Relaxed structures from a DFT study of Al(CH3CH(CH2)CH3)2Cl adsorbed on Al-terminated Al3Ti(110)

They can include metastable forms and reference structures, such as a clean host or a free molecule. Learned potentials proposed many of the starting structures, and made any amorphous part.

A slab (Al89C8ClH18Ti24), relaxed in rev-vdW-DF2 with the first 64 atoms held:
140
Lattice="13.8447 0 0 -3.1364 13.4847 0 0 0 27.5" pbc="T T F"
Al 2.4 0.843 6
Al 9.322 0.843 6
Al 0.277 2.528 6
Al 7.2 2.528 6
Al 5.077 4.214 6
Al 11.999 4.214 6
Al 2.954 5.9 6
Al 9.877 5.9 6
Al 0.832 7.585 6
Al 7.754 7.585 6
Al -1.291 9.271 6
Al 5.631 9.271 6
Al 3.509 10.956 6
Al 10.431 10.956 6
Al 1.386 12.642 6
Al 8.309 12.642 6
Al 0 0 7.355
Ti 6.922 0 7.355
Al 4.8 1.686 7.355
Ti 11.722 1.686 7.355
Ti 2.677 3.371 7.355
Al 9.599 3.371 7.355
Al 0.554 5.057 7.355
Ti 7.477 5.057 7.355
Ti -1.568 6.742 7.355
Al 5.354 6.742 7.355
Ti 3.232 8.428 7.355
Al 10.154 8.428 7.355
Al 1.109 10.114 7.355
Ti 8.031 10.114 7.355
Ti -1.014 11.799 7.355
Al 5.909 11.799 7.355
Al 2.4 0.843 8.71
Al 9.322 0.843 8.71
Al 0.277 2.528 8.71
Al 7.2 2.528 8.71
Al 5.077 4.214 8.71
Al 11.999 4.214 8.71
Al 2.954 5.9 8.71
Al 9.877 5.9 8.71
Al 0.832 7.585 8.71
Al 7.754 7.585 8.71
Al -1.291 9.271 8.71
Al 5.631 9.271 8.71
Al 3.509 10.956 8.71
Al 10.431 10.956 8.71
Al 1.386 12.642 8.71
Al 8.309 12.642 8.71
Ti 0 0 10.066
Al 6.922 0 10.066
Ti 4.8 1.686 10.066
Al 11.722 1.686 10.066
Al 2.677 3.371 10.066
Ti 9.599 3.371 10.066
Ti 0.554 5.057 10.066
Al 7.477 5.057 10.066
Al -1.568 6.742 10.066
Ti 5.354 6.742 10.066
Al 3.232 8.428 10.066
Ti 10.154 8.428 10.066
Ti 1.109 10.114 10.066
Al 8.031 10.114 10.066
Al -1.014 11.799 10.066
Ti 5.909 11.799 10.066
Al 2.4 0.842 11.406
Al 9.33 0.849 11.431
Al 0.276 2.526 11.392
Al 7.197 2.531 11.382
Al 5.074 4.216 11.415
Al 12 4.206 11.413
Al 2.951 5.901 11.416
Al 9.877 5.898 11.397
Al 0.83 7.584 11.417
Al 7.752 7.586 11.414
Al -1.289 9.267 11.417
Al 5.631 9.273 11.416
Al 3.511 10.959 11.417
Al 10.431 10.953 11.41
Al 1.388 12.641 11.417
Al 8.311 12.642 11.393
Ti 6.929 0.018 12.776
Ti 11.737 1.676 12.817
Ti 2.675 3.369 12.777
Ti 7.468 5.06 12.773
Ti 12.263 6.727 12.787
Ti 3.23 8.43 12.782
Ti 8.035 10.116 12.782
Ti -1.004 11.789 12.774
Al -3.115 13.463 12.93
Al 4.788 1.68 12.953
Al 9.578 3.354 12.954
Al 0.534 5.036 12.995
Al 5.348 6.747 12.964
Al 10.154 8.429 12.969
Al 1.112 10.109 12.971
Al 5.926 11.828 13.005
Al 2.419 0.826 14.049
Al 0.311 2.493 14.002
Al 7.158 2.545 14.011
Al 9.856 5.903 14.029
Al 8.353 12.647 14.02
Al 5.06 4.224 14.062
Al 11.963 4.174 14.1
Al 2.946 5.904 14.064
Al 0.825 7.577 14.066
Al 7.745 7.592 14.063
Al -1.287 9.258 14.065
Al 5.628 9.277 14.063
Al 10.446 10.948 14.053
Al 3.515 10.967 14.066
Al 1.401 12.639 14.065
Al 9.316 0.861 14.174
Al 11.702 1.901 15.85
H -2.703 13.389 15.94
H 12.267 4.652 16.124
Cl 9.409 1.305 16.467
C 12.062 3.737 16.739
H 8.725 12.996 16.703
H 10.01 5.66 16.808
C 0.095 0.034 16.99
C 12.453 0.412 16.974
H 9.268 4.054 17.03
H 0.905 2.075 17.074
H -0.757 3.483 17.084
H 10.436 11.377 17.241
C 9.886 4.823 17.517
H 2.024 0.825 17.65
C 0.963 1.122 17.626
H -1.752 11.878 17.664
C -2.811 12.18 17.702
C 11.246 4.267 17.944
H 12.128 0.643 18.009
H 11.819 5.114 18.37
H 9.329 5.212 18.383
H 0.645 1.316 18.664
H 10.487 2.374 18.745
H 10.734 12.249 18.761
C 11.106 3.227 19.058
H 12.088 2.84 19.368
H 10.628 3.678 19.941

A slab (Al89C8ClH18Ti24), relaxed in rev-vdW-DF2 with the first 64 atoms held:
140
Lattice="13.8447 0 0 -3.1364 13.4847 0 0 0 27.5" pbc="T T F"
Al 2.4 0.843 6
Al 9.322 0.843 6
Al 0.277 2.528 6
Al 7.2 2.528 6
Al 5.077 4.214 6
Al 11.999 4.214 6
Al 2.954 5.9 6
Al 9.877 5.9 6
Al 0.832 7.585 6
Al 7.754 7.585 6
Al -1.291 9.271 6
Al 5.631 9.271 6
Al 3.509 10.956 6
Al 10.431 10.956 6
Al 1.386 12.642 6
Al 8.309 12.642 6
Al 0 0 7.355
Ti 6.922 0 7.355
Al 4.8 1.686 7.355
Ti 11.722 1.686 7.355
Ti 2.677 3.371 7.355
Al 9.599 3.371 7.355
Al 0.554 5.057 7.355
Ti 7.477 5.057 7.355
Ti -1.568 6.742 7.355
Al 5.354 6.742 7.355
Ti 3.232 8.428 7.355
Al 10.154 8.428 7.355
Al 1.109 10.114 7.355
Ti 8.031 10.114 7.355
Ti -1.014 11.799 7.355
Al 5.909 11.799 7.355
Al 2.4 0.843 8.71
Al 9.322 0.843 8.71
Al 0.277 2.528 8.71
Al 7.2 2.528 8.71
Al 5.077 4.214 8.71
Al 11.999 4.214 8.71
Al 2.954 5.9 8.71
Al 9.877 5.9 8.71
Al 0.832 7.585 8.71
Al 7.754 7.585 8.71
Al -1.291 9.271 8.71
Al 5.631 9.271 8.71
Al 3.509 10.956 8.71
Al 10.431 10.956 8.71
Al 1.386 12.642 8.71
Al 8.309 12.642 8.71
Ti 0 0 10.066
Al 6.922 0 10.066
Ti 4.8 1.686 10.066
Al 11.722 1.686 10.066
Al 2.677 3.371 10.066
Ti 9.599 3.371 10.066
Ti 0.554 5.057 10.066
Al 7.477 5.057 10.066
Al -1.568 6.742 10.066
Ti 5.354 6.742 10.066
Al 3.232 8.428 10.066
Ti 10.154 8.428 10.066
Ti 1.109 10.114 10.066
Al 8.031 10.114 10.066
Al -1.014 11.799 10.066
Ti 5.909 11.799 10.066
Al 2.398 0.845 11.395
Al 9.318 0.844 11.417
Al 0.277 2.533 11.416
Al 7.197 2.526 11.418
Al 5.078 4.211 11.415
Al 11.998 4.217 11.418
Al 2.958 5.898 11.414
Al 9.881 5.9 11.418
Al 0.833 7.585 11.383
Al 7.76 7.585 11.415
Al 5.634 9.269 11.415
Al 3.508 10.953 11.38
Al 10.429 10.96 11.371
Al 1.376 12.634 11.432
Al 8.307 12.645 11.404
Al -1.294 9.281 11.451
Ti 11.71 1.697 12.775
Ti 2.677 3.369 12.783
Ti 7.482 5.057 12.782
Ti -1.547 6.755 12.785
Ti 3.24 8.424 12.77
Ti 8.032 10.117 12.774
Ti -1.04 11.816 12.795
Ti 3.775 13.464 12.783
Al 13.82 0.034 12.922
Al 1.11 10.119 12.942
Al 4.783 1.658 13.011
Al 9.597 3.378 12.973
Al 0.555 5.048 12.967
Al 5.363 6.738 12.963
Al 10.191 8.458 13.002
Al 5.917 11.805 12.954
Al 2.358 0.841 14.017
Al 0.86 7.569 14.008
Al 3.546 10.937 14.008
Al 10.384 10.997 13.961
Al 8.286 12.666 14.042
Al 9.303 0.848 14.065
Al 0.263 2.535 14.066
Al 7.195 2.52 14.066
Al 5.085 4.208 14.062
Al 11.998 4.229 14.066
Al 2.968 5.891 14.061
Al 9.892 5.914 14.067
Al 7.765 7.582 14.062
Al 5.649 9.26 14.064
Al -1.24 9.294 14.235
Al 1.385 12.611 14.171
Al -1.064 11.563 15.636
H 10.221 13.403 16.023
H -1.807 8.526 16.154
Cl 1.209 11.963 16.437
H 1.31 8.964 16.531
C -1.446 9.535 16.472
H 11.452 9.989 16.827
H 0.417 7.464 16.938
H 9.669 11.139 16.941
H 1.921 0.177 16.965
C -1.839 12.749 17.05
C 10.526 13.163 17.064
C 0.712 8.463 17.309
H 0.215 1.78 17.512
C 9.617 12.042 17.573
H 8.561 12.359 17.591
C -0.523 9.28 17.685
C 13.444 0.949 17.892
H 12.389 1.27 17.867
H -1.566 12.319 18.036
H -0.176 10.254 18.074
H 1.365 8.309 18.181
H -1.671 7.603 18.474
H 9.899 11.751 18.599
C -1.308 8.59 18.807
H -0.12 0.78 18.945
H 11.662 9.187 19.108
H -0.677 8.437 19.696

A slab (Al89C8ClH18Ti24), relaxed in rev-vdW-DF2 with the first 64 atoms held:
140
Lattice="13.8447 0 0 -3.1364 13.4847 0 0 0 27.5" pbc="T T F"
Al 2.4 0.843 6
Al 9.322 0.843 6
Al 0.277 2.528 6
Al 7.2 2.528 6
Al 5.077 4.214 6
Al 11.999 4.214 6
Al 2.954 5.9 6
Al 9.877 5.9 6
Al 0.832 7.585 6
Al 7.754 7.585 6
Al -1.291 9.271 6
Al 5.631 9.271 6
Al 3.509 10.956 6
Al 10.431 10.956 6
Al 1.386 12.642 6
Al 8.309 12.642 6
Al 0 0 7.355
Ti 6.922 0 7.355
Al 4.8 1.686 7.355
Ti 11.722 1.686 7.355
Ti 2.677 3.371 7.355
Al 9.599 3.371 7.355
Al 0.554 5.057 7.355
Ti 7.477 5.057 7.355
Ti -1.568 6.742 7.355
Al 5.354 6.742 7.355
Ti 3.232 8.428 7.355
Al 10.154 8.428 7.355
Al 1.109 10.114 7.355
Ti 8.031 10.114 7.355
Ti -1.014 11.799 7.355
Al 5.909 11.799 7.355
Al 2.4 0.843 8.71
Al 9.322 0.843 8.71
Al 0.277 2.528 8.71
Al 7.2 2.528 8.71
Al 5.077 4.214 8.71
Al 11.999 4.214 8.71
Al 2.954 5.9 8.71
Al 9.877 5.9 8.71
Al 0.832 7.585 8.71
Al 7.754 7.585 8.71
Al -1.291 9.271 8.71
Al 5.631 9.271 8.71
Al 3.509 10.956 8.71
Al 10.431 10.956 8.71
Al 1.386 12.642 8.71
Al 8.309 12.642 8.71
Ti 0 0 10.066
Al 6.922 0 10.066
Ti 4.8 1.686 10.066
Al 11.722 1.686 10.066
Al 2.677 3.371 10.066
Ti 9.599 3.371 10.066
Ti 0.554 5.057 10.066
Al 7.477 5.057 10.066
Al -1.568 6.742 10.066
Ti 5.354 6.742 10.066
Al 3.232 8.428 10.066
Ti 10.154 8.428 10.066
Ti 1.109 10.114 10.066
Al 8.031 10.114 10.066
Al -1.014 11.799 10.066
Ti 5.909 11.799 10.066
Al 2.399 0.842 11.415
Al 9.328 0.842 11.412
Al 0.28 2.523 11.409
Al 7.206 2.527 11.413
Al 5.083 4.215 11.364
Al 12.008 4.217 11.411
Al 9.879 5.898 11.414
Al 0.833 7.586 11.367
Al 7.751 7.584 11.393
Al -1.29 9.273 11.412
Al 5.624 9.272 11.431
Al 3.506 10.955 11.385
Al 10.43 10.959 11.415
Al 1.386 12.642 11.41
Al 8.31 12.642 11.416
Al 2.947 5.9 11.517
Ti 6.927 0.003 12.772
Ti 11.731 1.69 12.783
Ti 2.696 3.356 12.755
Ti 7.488 5.056 12.769
Ti -1.567 6.747 12.774
Ti 3.204 8.457 12.818
Ti 8.031 10.099 12.78
Ti -1.022 11.808 12.781
Al 1.076 10.142 12.918
Al 0 0.005 12.973
Al 4.803 1.673 12.963
Al 9.609 3.368 12.963
Al 0.594 5.082 12.953
Al 5.342 6.744 12.988
Al 10.162 8.431 12.958
Al 5.906 11.777 12.984
Al 5.116 4.197 13.98
Al 0.778 7.617 13.969
Al 7.791 7.567 14.023
Al 3.487 11.036 13.984
Al 9.334 0.841 14.06
Al 2.398 0.86 14.063
Al 0.298 2.549 14.059
Al 7.218 2.522 14.059
Al 12.012 4.213 14.058
Al 9.896 5.893 14.064
Al -1.314 9.29 14.058
Al 10.414 10.959 14.062
Al 8.306 12.638 14.066
Al 1.363 12.659 14.06
Al 5.68 9.257 14.163
Al 2.962 5.898 14.374
Al 3.047 8.752 15.497
H 2.418 4.303 16.262
C 2.526 5.404 16.309
H 5.358 5.67 16.397
H 0.897 9.546 16.402
H 1.508 5.791 16.511
Cl 5.257 8.929 16.474
C 1.732 9.08 16.968
H 4.856 4.126 17.15
H 1.896 11.843 17.135
C 4.872 5.223 17.281
H 1.343 8.093 17.287
H 3.557 11.24 17.365
C 3.455 5.763 17.478
H 3.531 6.864 17.553
C 2.565 11.323 17.841
H 5.514 5.445 18.149
C 2.012 9.946 18.213
H 1.036 10.115 18.71
H 2.677 11.962 18.73
H 2.798 4.159 18.795
C 2.871 5.259 18.803
H 3.918 9.066 18.832
H 1.86 5.66 18.97
C 2.909 9.24 19.233
H 2.487 8.267 19.526
H 3.502 5.552 19.658
H 3.014 9.849 20.144

A slab (Al89C8ClH18Ti24), relaxed in rev-vdW-DF2 with the first 64 atoms held:
140
Lattice="13.8447 0 0 -3.1364 13.4847 0 0 0 27.5" pbc="T T F"
Al 2.4 0.843 6
Al 9.322 0.843 6
Al 0.277 2.528 6
Al 7.2 2.528 6
Al 5.077 4.214 6
Al 11.999 4.214 6
Al 2.954 5.9 6
Al 9.877 5.9 6
Al 0.832 7.585 6
Al 7.754 7.585 6
Al -1.291 9.271 6
Al 5.631 9.271 6
Al 3.509 10.956 6
Al 10.431 10.956 6
Al 1.386 12.642 6
Al 8.309 12.642 6
Al 0 0 7.355
Ti 6.922 0 7.355
Al 4.8 1.686 7.355
Ti 11.722 1.686 7.355
Ti 2.677 3.371 7.355
Al 9.599 3.371 7.355
Al 0.554 5.057 7.355
Ti 7.477 5.057 7.355
Ti -1.568 6.742 7.355
Al 5.354 6.742 7.355
Ti 3.232 8.428 7.355
Al 10.154 8.428 7.355
Al 1.109 10.114 7.355
Ti 8.031 10.114 7.355
Ti -1.014 11.799 7.355
Al 5.909 11.799 7.355
Al 2.4 0.843 8.71
Al 9.322 0.843 8.71
Al 0.277 2.528 8.71
Al 7.2 2.528 8.71
Al 5.077 4.214 8.71
Al 11.999 4.214 8.71
Al 2.954 5.9 8.71
Al 9.877 5.9 8.71
Al 0.832 7.585 8.71
Al 7.754 7.585 8.71
Al -1.291 9.271 8.71
Al 5.631 9.271 8.71
Al 3.509 10.956 8.71
Al 10.431 10.956 8.71
Al 1.386 12.642 8.71
Al 8.309 12.642 8.71
Ti 0 0 10.066
Al 6.922 0 10.066
Ti 4.8 1.686 10.066
Al 11.722 1.686 10.066
Al 2.677 3.371 10.066
Ti 9.599 3.371 10.066
Ti 0.554 5.057 10.066
Al 7.477 5.057 10.066
Al -1.568 6.742 10.066
Ti 5.354 6.742 10.066
Al 3.232 8.428 10.066
Ti 10.154 8.428 10.066
Ti 1.109 10.114 10.066
Al 8.031 10.114 10.066
Al -1.014 11.799 10.066
Ti 5.909 11.799 10.066
Al 2.398 0.846 11.412
Al 9.324 0.841 11.412
Al 0.277 2.527 11.41
Al 7.201 2.529 11.374
Al 12.001 4.214 11.416
Al 2.955 5.903 11.37
Al 9.879 5.899 11.381
Al 0.829 7.589 11.412
Al 7.757 7.577 11.431
Al -1.294 9.275 11.412
Al 5.63 9.266 11.393
Al 3.506 10.957 11.414
Al 10.429 10.956 11.416
Al 1.385 12.649 11.412
Al 8.31 12.639 11.416
Al 5.085 4.212 11.504
Ti 6.922 0.001 12.778
Ti 11.73 1.677 12.779
Ti 2.668 3.391 12.766
Ti 7.516 5.036 12.784
Ti -1.566 6.747 12.772
Ti 3.226 8.436 12.77
Ti 8.013 10.104 12.785
Ti -1.016 11.805 12.781
Al 9.631 3.343 12.914
Al 4.813 1.734 12.987
Al 0.541 5.053 12.965
Al 5.352 6.715 12.978
Al 10.13 8.416 12.986
Al 1.102 10.123 12.961
Al 5.907 11.806 12.96
Al 10.708 13.48 12.971
Al 7.231 2.487 13.978
Al 2.918 5.931 13.993
Al 9.958 5.891 13.979
Al 5.604 9.294 14.024
Al 9.341 0.83 14.059
Al 2.407 0.861 14.057
Al 0.285 2.522 14.051
Al 12.018 4.192 14.069
Al 0.816 7.602 14.058
Al -1.298 9.282 14.059
Al 10.422 10.95 14.067
Al 3.495 10.969 14.064
Al 8.31 12.624 14.063
Al 1.378 12.653 14.058
Al 7.723 7.604 14.166
Al 5.052 4.211 14.381
Al 7.796 4.918 15.452
H 2.288 3.555 16.227
H 9.371 3.228 16.324
H 3.429 5.804 16.31
C 4.945 4.237 16.427
Cl 7.496 7.087 16.476
H 4.938 3.182 16.761
C 8.61 3.806 16.888
H 5.86 4.663 16.882
C 3.732 4.987 17.018
C 2.532 4.058 17.177
H 7.884 3.052 17.252
H 1.637 4.607 17.511
H 9.748 5.44 17.756
H 2.754 3.276 17.922
H 11.167 3.401 17.905
C 9.282 4.493 18.093
H 4.891 6.413 18.198
C 4.07 5.692 18.334
C 10.398 3.611 18.666
H 3.198 6.236 18.729
H 7.45 5.473 18.793
H 9.99 2.645 19.005
H 4.385 4.956 19.092
C 8.257 4.832 19.177
H 10.89 4.092 19.525
H 7.795 3.908 19.564
H 8.728 5.354 20.023
